Relaxed structures from a DFT study of an N vacancy near the interface of Si3N4 on the polar faces of GaN

They can include metastable forms and reference structures, such as a clean host or a free molecule. Learned potentials proposed many of the starting structures, and made any amorphous part.

A periodic cell (Ga75H21N145Si50, net moment 1 μB), relaxed in HSE06:
291
Lattice="11.4786 0 0 -0.4415 11.4701 0 -0.2932 -0.2245 23.9293" pbc="T T T"
H 7.2 10.321 0.026
N 10.161 1.226 0.439
N 0.029 6.623 0.54
N 9.185 4.4 0.684
N 6.989 1.967 0.816
N 3.836 2.713 0.84
N 0.76 3.56 0.832
N 6.125 4.98 0.756
N 2.162 8.86 0.837
N 10.534 9.634 0.787
N 4.306 11.091 0.786
N 1.683 0.433 0.862
N 3.052 5.779 0.878
N 8.299 7.357 0.923
N 5.259 8.08 0.897
N 7.408 10.405 1.009
Ga 8.736 2.498 1.248
Ga 10.129 7.838 1.346
Ga 9.224 10.972 1.311
Ga 0.397 1.679 1.361
Ga 5.688 3.176 1.412
Ga 10.951 4.872 1.413
Ga 7.841 5.561 1.45
Ga 4.748 6.263 1.415
Ga 1.777 7.032 1.366
Ga 0.834 10.183 1.393
Ga 6.527 0.277 1.461
Ga 3.372 0.903 1.458
Ga 2.578 4.086 1.463
Ga 3.912 9.34 1.496
Ga 6.993 8.616 1.558
N 0.343 1.754 3.336
N 8.785 2.518 3.268
N 10.957 4.843 3.333
N 1.682 7.099 3.35
N 10.094 7.853 3.308
N 9.205 10.947 3.293
N 6.522 0.208 3.409
N 3.466 0.96 3.407
N 5.643 3.273 3.372
N 2.56 4.013 3.406
N 7.863 5.558 3.373
N 4.805 6.327 3.385
N 3.899 9.374 3.413
N 0.803 10.132 3.365
N 6.99 8.622 3.462
Ga 1.671 0.463 3.98
Ga 10.077 1.249 3.982
Ga 7.001 2.01 3.96
Ga 3.89 2.748 4.029
Ga 0.793 3.524 3.994
Ga 9.2 4.281 3.979
Ga 6.091 5.043 4.023
Ga 3.014 5.818 3.982
Ga -0.062 6.612 4.012
Ga 8.337 7.343 4.012
Ga 2.111 8.871 4.02
Ga 10.515 9.655 3.969
Ga 7.441 10.436 4.006
Ga 5.217 8.093 4.06
Ga 4.333 11.167 4.057
N 10.07 1.247 5.942
N 6.988 2.007 5.935
N 0.795 3.54 5.947
N 9.199 4.298 5.932
N 3.006 5.827 5.949
N 10.505 9.663 5.927
N 1.672 0.481 5.952
N 3.886 2.767 5.98
N 6.096 5.053 5.966
N -0.08 6.603 5.956
N 8.32 7.36 5.953
N 5.207 8.113 5.994
N 2.115 8.892 5.966
N 7.428 10.43 5.957
N 4.327 11.176 5.997
Ga 6.538 0.228 6.601
Ga 3.435 0.986 6.612
Ga 0.358 1.761 6.597
Ga 8.744 2.517 6.581
Ga 5.655 3.266 6.596
Ga 2.561 4.05 6.604
Ga 10.964 4.814 6.591
Ga 7.864 5.572 6.567
Ga 4.764 6.321 6.611
Ga 1.695 7.107 6.598
Ga 10.081 7.889 6.589
Ga 6.982 8.639 6.579
Ga 3.876 9.39 6.615
Ga 0.789 10.17 6.599
Ga 9.191 10.934 6.588
N 8.734 2.532 8.537
N 10.973 4.829 8.544
N 7.854 5.589 8.504
N 1.695 7.123 8.54
N 10.077 7.913 8.534
N 6.967 8.647 8.525
N 9.176 10.944 8.541
N 6.519 0.222 8.571
N 3.439 0.995 8.565
N 0.357 1.777 8.559
N 5.647 3.267 8.552
N 2.561 4.057 8.566
N 4.763 6.318 8.562
N 3.868 9.386 8.553
N 0.785 10.179 8.561
Ga 9.189 4.337 9.128
Ga 8.306 7.375 9.128
Ga 1.677 0.491 9.211
Ga 10.067 1.257 9.164
Ga 6.973 2.009 9.182
Ga 3.875 2.78 9.217
Ga 0.813 3.553 9.235
Ga 6.103 5.049 9.17
Ga 2.987 5.842 9.227
Ga -0.071 6.638 9.152
Ga 5.2 8.114 9.166
Ga 2.106 8.902 9.223
Ga 10.502 9.696 9.22
Ga 7.416 10.417 9.171
Ga 4.289 11.158 9.196
N 8.306 7.393 11.046
N 10.045 1.271 11.105
N 9.192 4.379 11.054
N 6.117 5.01 11.124
N -0.073 6.686 11.077
N 5.204 8.086 11.1
N 4.261 11.108 11.149
N 1.682 0.521 11.151
N 6.979 1.99 11.174
N 3.877 2.791 11.177
N 0.814 3.581 11.232
N 2.971 5.868 11.181
N 2.088 8.918 11.175
N 10.46 9.754 11.207
N 7.389 10.418 11.151
Ga 6.459 0.191 11.656
Ga 8.776 2.6 11.675
Ga 10.957 4.918 11.662
Ga 7.851 5.639 11.736
Ga 4.774 6.291 11.744
Ga 10.055 7.929 11.73
Ga 6.962 8.602 11.717
Ga 3.435 0.988 11.833
Ga 0.337 1.762 11.812
Ga 5.642 3.247 11.773
Ga 9.105 11.019 11.792
Ga 2.592 4.103 11.929
Ga 1.651 7.158 11.868
Ga 3.859 9.277 11.855
Ga 0.788 10.226 11.895
H 3.669 1.063 13.417
H 0.226 1.539 13.353
N 9.009 2.953 13.521
N 6.094 0.001 13.603
N 10.836 5.242 13.61
N 5.061 6.117 13.625
N 9.947 7.841 13.628
N 6.946 8.309 13.613
N 8.1 5.758 13.653
H 4.937 10.739 13.67
N 2.978 4.305 13.809
N 1.344 7.367 13.785
N 3.97 8.693 13.765
N 9.054 -0.037 13.911
N 5.607 3.132 13.905
H 0.034 4.586 14.022
H 6.581 3.407 14.078
Si 9.2 4.572 14.087
Si 8.36 7.416 14.158
Si 5.394 7.696 14.2
Si -0.241 6.912 14.286
H 0.52 2.636 14.419
Si 4.577 4.686 14.374
H 9.373 10.905 14.391
Si 2.463 8.402 14.649
Si 5.662 1.414 14.689
Si 8.941 1.696 14.656
Si 7.034 11.152 14.673
N 0.623 3.345 15.148
N 7.343 1.362 15.212
Si 2.226 3.895 15.277
Si 1.121 10.342 15.27
N 1.678 0.618 15.417
N 10.837 10.48 15.621
N 9.263 4.236 15.741
N 10.222 1.741 15.819
N 3.419 2.708 15.831
N 4.739 0.465 15.93
N 5.696 7.653 15.914
N 8.467 7.829 15.871
N -0.391 6.779 16.029
N 6.629 10.168 15.96
Si 0.027 0.67 16.149
N 4.707 4.829 16.106
Si 10.688 3.376 16.161
Si 3.076 1.137 16.262
N 2.848 7.935 16.311
H 9.105 4.999 16.385
N 1.964 5.228 16.412
Si 7.047 8.558 16.454
Si 9.806 7.559 16.912
Si 4.548 3.337 16.994
Si 4.434 7.898 16.973
N 1.368 10.008 17.047
Si 5.308 10.84 16.96
H 6.477 2.091 17.129
Si 3.456 5.399 17.224
Si 0.506 5.731 17.154
Si -0.299 10.136 17.297
N -0.378 4.175 17.599
N 4.291 9.557 17.571
N 5.709 2.361 17.74
Si 2.568 9.104 17.702
H 6.834 6.019 17.85
N -0.135 0.27 17.918
N 2.583 1.345 17.889
N 10.316 8.883 17.942
N 9.421 6.394 18.099
N 6.864 0.115 18.196
N 3.503 3.985 18.203
N 4.137 6.653 18.16
N 7.094 8.749 18.168
H 2.075 0.579 18.302
N 0.632 6.72 18.6
H 8.719 2.123 18.769
Si 7.95 5.959 18.808
Si 2.697 2.698 18.929
Si 7.388 10.344 18.893
Si 10.086 3.864 19.031
N 9.684 2.183 19.071
Si 5.896 1.261 19.178
Si 10.402 0.657 19.353
N 8.376 4.393 19.351
Si 10.592 6.486 19.382
N 2.171 8.785 19.414
N 9.005 10.655 19.484
Si 10.129 9.272 19.636
Si 6.525 8.102 19.736
Si 4.309 6.242 19.866
N 4.997 -0.111 19.971
N 1.346 2.998 19.977
Si 1.626 7.219 19.972
N 3.881 2.236 20.069
N 10.957 4.942 20.068
N 5.454 4.866 20.198
N 2.589 5.819 20.297
N 7.519 6.831 20.254
N 9.916 7.749 20.322
N 4.927 7.898 20.315
N 6.667 9.731 20.331
N 6.43 2.447 20.388
N 2.161 0.289 20.504
Si 7.13 4.02 20.451
Si 1.149 4.623 20.618
N -0.005 9.866 20.586
Si 1.741 10.03 20.606
Si 3.792 0.695 20.805
Si 4.92 3.324 20.763
Si 4.804 9.708 20.828
N 11.007 0.915 21.111
Si 1.146 1.57 21.051
H -0.365 10.694 21.078
Si 8.712 7.346 21.472
H 0.165 8.191 21.506
N 0.708 7.331 21.565
N 3.161 9.871 21.703
Si 7.286 10.067 21.927
N 8.39 0.254 22.147
N 7.369 4.285 22.185
N 0.781 4.802 22.324
N 8.22 8.714 22.328
N 4.513 3.61 22.409
N 9.558 5.998 22.358
N 5.554 10.134 22.419
H 7.587 0.798 22.477
N 4.087 0.927 22.477
Si 9.823 1.236 22.487
N 1.679 2.274 22.54
N 10.126 3.01 22.519
H 5.481 6.1 22.555
Si -0.159 6.207 22.649
Si 8.976 4.375 22.84
Si 5.783 4.705 22.934
Si 0.381 3.328 23.041
Si 4.072 10.82 22.969
Si 3.427 2.387 23.051
H 1.928 8.638 23.747
H 10.171 9.392 23.698
H 7.956 7.3 23.844
H 5.003 7.911 23.809

A periodic cell (Ga75H21N145Si50, charge -1), relaxed in HSE06:
291
Lattice="11.4786 0 0 -0.4415 11.4701 0 -0.2932 -0.2245 23.9293" pbc="T T T"
H 7.199 10.32 0.022
N 10.164 1.221 0.439
N 0.031 6.616 0.54
N 9.188 4.394 0.683
N 6.992 1.964 0.813
N 3.838 2.708 0.837
N 0.763 3.555 0.83
N 6.13 4.976 0.754
N 2.164 8.855 0.834
N 10.536 9.629 0.784
N 4.31 11.085 0.785
N 1.685 0.428 0.86
N 3.054 5.775 0.875
N 8.302 7.353 0.921
N 5.261 8.075 0.892
N 7.41 10.401 1.005
Ga 8.739 2.494 1.246
Ga 10.131 7.833 1.345
Ga 9.225 10.967 1.308
Ga 0.399 1.674 1.36
Ga 5.69 3.173 1.407
Ga 10.954 4.867 1.411
Ga 7.845 5.556 1.448
Ga 4.752 6.258 1.411
Ga 1.78 7.027 1.365
Ga 0.836 10.178 1.39
Ga 6.529 0.274 1.458
Ga 3.375 0.898 1.453
Ga 2.581 4.082 1.459
Ga 3.914 9.335 1.493
Ga 6.995 8.613 1.554
N 0.345 1.752 3.333
N 8.786 2.517 3.264
N 10.958 4.841 3.33
N 1.683 7.097 3.347
N 10.095 7.85 3.306
N 9.206 10.944 3.288
N 6.523 0.207 3.404
N 3.467 0.958 3.402
N 5.644 3.272 3.366
N 2.561 4.012 3.401
N 7.864 5.556 3.37
N 4.806 6.325 3.381
N 3.9 9.371 3.409
N 0.803 10.128 3.361
N 6.99 8.619 3.456
Ga 1.672 0.46 3.979
Ga 10.077 1.247 3.979
Ga 7.001 2.008 3.958
Ga 3.891 2.747 4.025
Ga 0.794 3.523 3.993
Ga 9.201 4.279 3.979
Ga 6.092 5.041 4.023
Ga 3.015 5.817 3.984
Ga -0.06 6.61 4.014
Ga 8.337 7.342 4.013
Ga 2.112 8.868 4.02
Ga 10.516 9.653 3.969
Ga 7.441 10.433 4.004
Ga 5.218 8.091 4.06
Ga 4.333 11.165 4.054
N 1.67 0.48 5.947
N 10.068 1.247 5.934
N 6.987 2.008 5.927
N 0.794 3.543 5.943
N 9.199 4.299 5.928
N 3.006 5.83 5.949
N 10.503 9.663 5.923
N 7.427 10.428 5.95
N 3.885 2.77 5.971
N 6.095 5.056 5.963
N -0.079 6.604 5.956
N 8.318 7.36 5.95
N 5.207 8.113 5.99
N 2.115 8.892 5.961
N 4.326 11.175 5.989
Ga 6.537 0.228 6.601
Ga 3.437 0.988 6.607
Ga 0.354 1.763 6.593
Ga 8.743 2.517 6.581
Ga 5.655 3.268 6.596
Ga 2.562 4.051 6.607
Ga 10.963 4.816 6.595
Ga 7.864 5.572 6.571
Ga 4.764 6.324 6.619
Ga 1.696 7.109 6.606
Ga 10.079 7.889 6.592
Ga 6.98 8.641 6.586
Ga 3.876 9.391 6.618
Ga 0.789 10.167 6.601
Ga 9.187 10.935 6.587
N 3.439 1.001 8.548
N 0.349 1.785 8.546
N 8.733 2.534 8.529
N 5.645 3.271 8.541
N 10.971 4.834 8.544
N 7.852 5.589 8.504
N 1.696 7.13 8.546
N 10.072 7.913 8.531
N 6.963 8.649 8.526
N 3.867 9.388 8.548
N 9.169 10.948 8.532
N 6.517 0.224 8.556
N 2.56 4.062 8.564
N 4.762 6.324 8.565
N 0.781 10.177 8.557
Ga 9.186 4.335 9.137
Ga 8.299 7.376 9.136
Ga 1.675 0.5 9.188
Ga 10.061 1.258 9.168
Ga 6.968 2.009 9.186
Ga 3.876 2.782 9.22
Ga 0.812 3.557 9.236
Ga 6.1 5.048 9.178
Ga 2.987 5.846 9.238
Ga -0.071 6.643 9.16
Ga 5.196 8.122 9.186
Ga 2.113 8.909 9.241
Ga 10.489 9.699 9.216
Ga 7.408 10.424 9.185
Ga 4.289 11.163 9.2
N 8.3 7.391 11.049
N 1.669 0.528 11.107
N 10.041 1.271 11.104
N 6.977 1.996 11.146
N 9.192 4.375 11.06
N 6.113 5.012 11.123
N -0.069 6.691 11.082
N 5.195 8.098 11.115
N 7.383 10.421 11.146
N 4.247 11.118 11.128
N 3.876 2.794 11.172
N 0.815 3.586 11.227
N 2.97 5.875 11.188
N 2.094 8.938 11.191
N 10.441 9.755 11.189
Ga 6.439 0.19 11.715
Ga 8.762 2.59 11.685
Ga 10.957 4.921 11.666
Ga 7.846 5.635 11.743
Ga 10.049 7.93 11.731
Ga 6.957 8.612 11.73
Ga 3.424 0.981 11.829
Ga 0.337 1.762 11.8
Ga 5.646 3.237 11.782
Ga 4.775 6.299 11.759
Ga 0.766 10.24 11.798
Ga 9.086 11.025 11.819
Ga 2.598 4.102 11.934
Ga 1.659 7.174 11.884
Ga 3.88 9.322 11.921
H 0.26 1.534 13.341
H 3.528 1.032 13.401
H 0.73 10.398 13.388
N 9.006 2.928 13.535
N 6.173 0.083 13.557
N 10.837 5.231 13.613
N 5.086 6.089 13.63
N 9.941 7.83 13.627
N 6.946 8.281 13.615
N 8.107 5.738 13.658
N 2.985 4.3 13.812
N 1.332 7.369 13.796
N 3.945 8.616 13.771
N 9.072 -0.048 13.905
N 5.616 3.122 13.9
H 0.04 4.579 14.022
H 6.588 3.403 14.075
Si 9.202 4.548 14.091
Si 8.356 7.397 14.16
Si 5.389 7.677 14.206
Si -0.247 6.904 14.289
H 0.532 2.626 14.42
Si 4.595 4.66 14.374
H 9.375 10.9 14.409
Si 5.735 1.359 14.645
Si 7.007 11.15 14.616
Si 8.934 1.673 14.689
Si 2.464 8.384 14.681
N 0.632 3.341 15.144
N 7.375 1.352 15.324
Si 2.235 3.886 15.279
Si 1.141 10.314 15.29
N 1.694 0.594 15.438
N 10.856 10.453 15.649
N 9.278 4.222 15.746
N 10.247 1.724 15.826
N 3.411 2.704 15.843
N 4.757 0.47 15.93
N 5.703 7.634 15.92
N 8.471 7.814 15.873
N 6.644 10.159 15.939
N -0.389 6.769 16.035
N 4.718 4.814 16.11
Si 0.046 0.647 16.157
Si 10.703 3.36 16.161
Si 3.103 1.123 16.259
N 2.854 7.908 16.342
H 9.123 4.987 16.387
N 1.972 5.216 16.42
Si 7.05 8.56 16.44
Si 9.807 7.551 16.914
Si 5.322 10.834 16.926
Si 4.553 3.318 16.995
Si 4.448 7.886 16.982
H 6.457 2.051 17.105
N 1.385 10.005 17.09
Si 3.47 5.387 17.225
Si 0.513 5.721 17.155
Si -0.279 10.12 17.319
N -0.372 4.163 17.603
N 4.31 9.547 17.574
N 5.72 2.349 17.748
Si 2.588 9.093 17.715
N -0.128 0.255 17.934
N 2.609 1.331 17.895
H 6.836 6.006 17.852
N 10.325 8.866 17.955
N 9.424 6.384 18.103
N 6.879 0.096 18.195
N 3.514 3.976 18.212
N 4.158 6.635 18.17
N 7.105 8.734 18.163
H 2.11 0.557 18.305
H 8.767 2.1 18.645
N 0.637 6.704 18.609
Si 7.953 5.947 18.808
Si 2.698 2.689 18.926
Si 7.397 10.328 18.886
Si 10.091 3.85 19.032
N 9.682 2.168 19.08
Si 5.925 1.242 19.165
Si 10.405 0.643 19.355
N 8.379 4.381 19.351
Si 10.594 6.475 19.382
N 2.188 8.767 19.431
N 9.011 10.638 19.496
Si 10.135 9.258 19.643
Si 6.528 8.092 19.729
Si 4.317 6.229 19.869
N 5.005 -0.111 19.975
N 1.333 2.986 19.968
Si 1.634 7.204 19.977
N 3.849 2.245 20.106
N 10.955 4.931 20.073
N 5.462 4.855 20.209
N 2.594 5.803 20.304
N 7.523 6.822 20.255
N 9.924 7.735 20.33
N 4.934 7.888 20.322
N 6.671 9.72 20.328
N 6.424 2.432 20.39
Si 7.132 4.001 20.447
N 2.167 0.274 20.513
Si 1.149 4.61 20.614
N 0.002 9.851 20.598
Si 1.75 10.015 20.612
Si 3.797 0.694 20.805
Si 4.92 3.314 20.765
Si 4.812 9.702 20.825
Si 1.152 1.561 21.046
N 11.011 0.907 21.114
H -0.355 10.683 21.081
Si 8.714 7.336 21.471
H 0.175 8.183 21.511
N 0.715 7.321 21.573
N 3.17 9.86 21.71
Si 7.293 10.057 21.922
N 8.396 0.244 22.149
N 7.376 4.27 22.184
N 0.783 4.793 22.323
N 8.225 8.704 22.33
N 4.522 3.604 22.415
N 9.56 5.988 22.362
N 5.563 10.129 22.419
H 7.591 0.788 22.474
N 4.092 0.919 22.48
Si 9.828 1.228 22.482
N 1.683 2.268 22.537
N 10.129 3.001 22.52
H 5.498 6.096 22.555
Si -0.157 6.198 22.648
Si 8.98 4.366 22.838
Si 5.792 4.698 22.929
Si 3.432 2.381 23.046
Si 0.385 3.319 23.038
Si 4.08 10.813 22.966
H 1.93 8.633 23.744
H 10.172 9.385 23.695
H 7.961 7.298 23.842
H 5.005 7.907 23.804

A periodic cell (Ga75H21N145Si50, charge -1), relaxed in HSE06:
291
Lattice="11.4786 0 0 -0.4415 11.4701 0 -0.2932 -0.2245 23.9293" pbc="T T T"
H 7.19 10.329 0.024
N 10.163 1.221 0.435
N 0.03 6.617 0.543
N 9.188 4.397 0.675
N 6.128 4.979 0.745
N 6.991 1.966 0.821
N 3.839 2.712 0.834
N 0.761 3.554 0.831
N 2.162 8.858 0.839
N 10.534 9.631 0.788
N 4.314 11.088 0.786
N 1.684 0.43 0.87
N 3.051 5.778 0.883
N 8.3 7.357 0.918
N 5.258 8.078 0.896
N 7.409 10.405 1.007
Ga 8.742 2.495 1.237
Ga 10.129 7.835 1.345
Ga 9.223 10.972 1.306
Ga 0.395 1.676 1.359
Ga 5.688 3.178 1.405
Ga 10.952 4.869 1.409
Ga 7.843 5.559 1.44
Ga 4.751 6.26 1.409
Ga 1.776 7.031 1.368
Ga 0.833 10.181 1.393
Ga 6.527 0.276 1.463
Ga 3.376 0.901 1.451
Ga 2.578 4.082 1.458
Ga 3.912 9.34 1.496
Ga 6.994 8.616 1.555
N 0.338 1.757 3.337
N 8.783 2.522 3.264
N 10.954 4.847 3.332
N 10.089 7.856 3.31
N 9.201 10.949 3.292
N 6.518 0.211 3.411
N 3.463 0.963 3.405
N 5.639 3.279 3.367
N 2.555 4.017 3.404
N 7.859 5.562 3.368
N 4.801 6.332 3.384
N 1.677 7.103 3.353
N 3.894 9.377 3.414
N 0.797 10.133 3.366
N 6.985 8.624 3.46
Ga 1.666 0.466 3.978
Ga 10.071 1.252 3.982
Ga 6.997 2.015 3.955
Ga 3.886 2.752 4.026
Ga 0.787 3.527 3.994
Ga 9.196 4.285 3.977
Ga 6.087 5.048 4.022
Ga 3.009 5.823 3.984
Ga -0.067 6.616 4.017
Ga 8.333 7.346 4.015
Ga 2.106 8.874 4.025
Ga 10.51 9.659 3.973
Ga 7.438 10.438 4.006
Ga 5.212 8.097 4.063
Ga 4.327 11.17 4.059
N 1.66 0.487 5.95
N 10.059 1.252 5.942
N 6.978 2.017 5.928
N 0.784 3.549 5.947
N 9.189 4.308 5.93
N 10.495 9.671 5.93
N 3.876 2.777 5.975
N 6.086 5.065 5.966
N 2.995 5.84 5.954
N -0.089 6.614 5.963
N 8.312 7.369 5.957
N 5.196 8.122 5.999
N 2.104 8.902 5.97
N 7.421 10.435 5.956
N 4.315 11.182 5.999
Ga 6.531 0.237 6.597
Ga 3.421 0.997 6.611
Ga 0.347 1.768 6.601
Ga 8.734 2.525 6.581
Ga 5.646 3.276 6.596
Ga 2.551 4.06 6.605
Ga 10.953 4.824 6.595
Ga 7.855 5.581 6.573
Ga 4.754 6.33 6.62
Ga 1.685 7.121 6.613
Ga 10.071 7.901 6.603
Ga 6.971 8.648 6.588
Ga 3.862 9.398 6.627
Ga 0.778 10.178 6.611
Ga 9.181 10.94 6.598
N 8.72 2.545 8.53
N 5.633 3.281 8.546
N 10.958 4.845 8.546
N 7.84 5.601 8.51
N 10.063 7.932 8.548
N 6.949 8.658 8.534
N 9.161 10.952 8.547
N 6.509 0.234 8.555
N 3.416 1.013 8.556
N 0.339 1.789 8.559
N 2.546 4.074 8.564
N 4.749 6.333 8.572
N 1.682 7.149 8.558
N 3.845 9.398 8.566
N 0.766 10.191 8.569
Ga 9.174 4.344 9.135
Ga 8.291 7.388 9.141
Ga 1.657 0.5 9.228
Ga 10.046 1.267 9.171
Ga 6.956 2.018 9.186
Ga 3.861 2.794 9.216
Ga 0.798 3.564 9.234
Ga 6.09 5.058 9.18
Ga 2.968 5.857 9.236
Ga -0.085 6.654 9.165
Ga 5.183 8.13 9.18
Ga 7.397 10.433 9.189
Ga 4.279 11.184 9.182
Ga 2.079 8.931 9.268
Ga 10.49 9.718 9.259
N 10.016 1.283 11.104
N 9.176 4.387 11.059
N 6.098 5.026 11.134
N -0.083 6.703 11.09
N 8.289 7.404 11.057
N 5.174 8.107 11.126
N 4.236 11.147 11.113
N 1.649 0.534 11.152
N 6.958 2.001 11.15
N 3.86 2.808 11.168
N 0.797 3.598 11.223
N 2.947 5.886 11.189
N 2.056 8.969 11.235
N 10.446 9.779 11.24
N 7.364 10.427 11.153
Ga 6.428 0.2 11.723
Ga 8.743 2.603 11.683
Ga 10.942 4.929 11.667
Ga 7.84 5.646 11.747
Ga 4.752 6.299 11.743
Ga 10.044 7.95 11.74
Ga 6.947 8.62 11.733
Ga 3.407 1.004 11.825
Ga 0.31 1.779 11.801
Ga 5.629 3.244 11.784
Ga 3.852 9.355 11.809
Ga 9.07 11.036 11.828
Ga 2.573 4.107 11.931
Ga 1.638 7.19 11.888
Ga 0.737 10.296 12.05
H 0.177 1.566 13.338
H 3.582 1.035 13.403
N 8.958 2.942 13.532
N 6.111 0.027 13.566
N 10.829 5.225 13.611
N 4.977 6.132 13.636
N 9.952 7.821 13.634
N 6.946 8.27 13.62
N 8.09 5.746 13.665
N 2.964 4.274 13.806
N 1.348 7.378 13.814
N 9.033 -0.044 13.901
N 5.591 3.125 13.876
N 3.979 8.783 13.859
H 0.023 4.563 14.027
H 6.566 3.381 14.071
Si 9.185 4.552 14.097
Si 8.371 7.398 14.171
Si 5.437 7.644 14.24
H 4.278 9.701 14.22
Si -0.238 6.888 14.294
H 0.516 2.616 14.427
Si 4.561 4.648 14.368
H 9.33 10.901 14.413
Si 5.66 1.334 14.644
Si 0.911 10.478 14.592
Si 6.977 11.154 14.622
Si 8.894 1.683 14.681
Si 2.322 8.487 14.777
N 0.613 3.343 15.138
N 1.629 0.617 15.31
N 7.321 1.352 15.294
Si 2.228 3.844 15.281
N 10.878 10.419 15.57
N 9.268 4.226 15.75
N 10.215 1.723 15.793
N 3.395 2.628 15.82
N 4.716 0.4 15.926
N 5.691 7.626 15.939
N 8.476 7.814 15.876
N 6.629 10.143 15.933
N -0.374 6.754 16.028
Si 0.011 0.621 16.114
N 4.706 4.761 16.094
Si 3.019 1.029 16.246
Si 10.689 3.349 16.159
H 9.129 4.995 16.392
N 1.986 5.205 16.405
N 2.809 7.994 16.374
Si 7.056 8.553 16.456
Si 9.84 7.572 16.907
Si 4.524 3.253 16.973
Si 4.415 7.882 16.998
Si 5.324 10.816 16.951
H 6.452 2.023 17.092
Si 3.478 5.344 17.224
Si 0.528 5.707 17.154
Si -0.106 10.12 17.249
N 1.525 10.259 17.349
N -0.369 4.155 17.596
N 4.363 9.517 17.625
N 5.705 2.306 17.729
N -0.181 0.245 17.842
H 6.854 6.011 17.849
Si 2.613 9.174 17.782
N 2.538 1.345 17.869
N 10.435 8.88 17.896
N 9.443 6.399 18.091
N 6.895 0.086 18.194
N 3.512 3.941 18.196
N 4.148 6.608 18.153
N 7.136 8.725 18.167
H 2.142 0.517 18.298
H 8.768 2.1 18.648
N 0.664 6.682 18.61
Si 7.976 5.952 18.799
Si 2.681 2.67 18.918
Si 7.42 10.319 18.887
Si 10.101 3.843 19.029
N 9.691 2.162 19.067
Si 5.928 1.229 19.161
Si 10.419 0.628 19.294
N 8.389 4.381 19.338
Si 10.615 6.472 19.373
N 2.248 8.721 19.482
N 9.036 10.621 19.466
Si 10.187 9.26 19.58
Si 6.545 8.084 19.73
Si 4.322 6.22 19.861
N 5.015 -0.121 19.974
N 1.335 2.978 19.976
Si 1.657 7.183 19.988
N 3.856 2.228 20.082
N 10.962 4.925 20.07
N 5.467 4.848 20.192
N 2.609 5.777 20.313
N 7.544 6.816 20.251
N 9.941 7.747 20.298
N 4.952 7.871 20.315
N 6.685 9.712 20.327
N 6.43 2.43 20.372
Si 7.137 4.002 20.432
N 2.179 0.268 20.522
Si 1.157 4.6 20.617
N 0.025 9.845 20.57
Si 1.766 10.004 20.599
Si 4.921 3.306 20.745
Si 3.806 0.686 20.806
Si 4.822 9.692 20.826
Si 1.155 1.547 21.045
N 11.016 0.898 21.095
H -0.344 10.671 21.057
Si 8.74 7.345 21.454
H 0.187 8.174 21.5
N 0.721 7.308 21.575
N 3.188 9.861 21.716
Si 7.308 10.05 21.919
N 8.404 0.239 22.136
N 7.379 4.268 22.172
N 0.787 4.787 22.327
N 8.242 8.7 22.329
H 7.597 0.786 22.449
N 4.524 3.6 22.399
N 9.569 5.99 22.353
N 5.579 10.123 22.421
N 4.109 0.921 22.48
Si 9.837 1.223 22.457
N 1.685 2.259 22.54
N 10.132 2.997 22.514
H 5.498 6.093 22.542
Si -0.151 6.194 22.646
Si 8.984 4.367 22.826
Si 5.793 4.695 22.916
Si 3.436 2.38 23.04
Si 0.387 3.312 23.036
Si 4.093 10.812 22.964
H 1.928 8.637 23.748
H 10.169 9.386 23.698
H 7.963 7.308 23.838
H 5.003 7.913 23.808
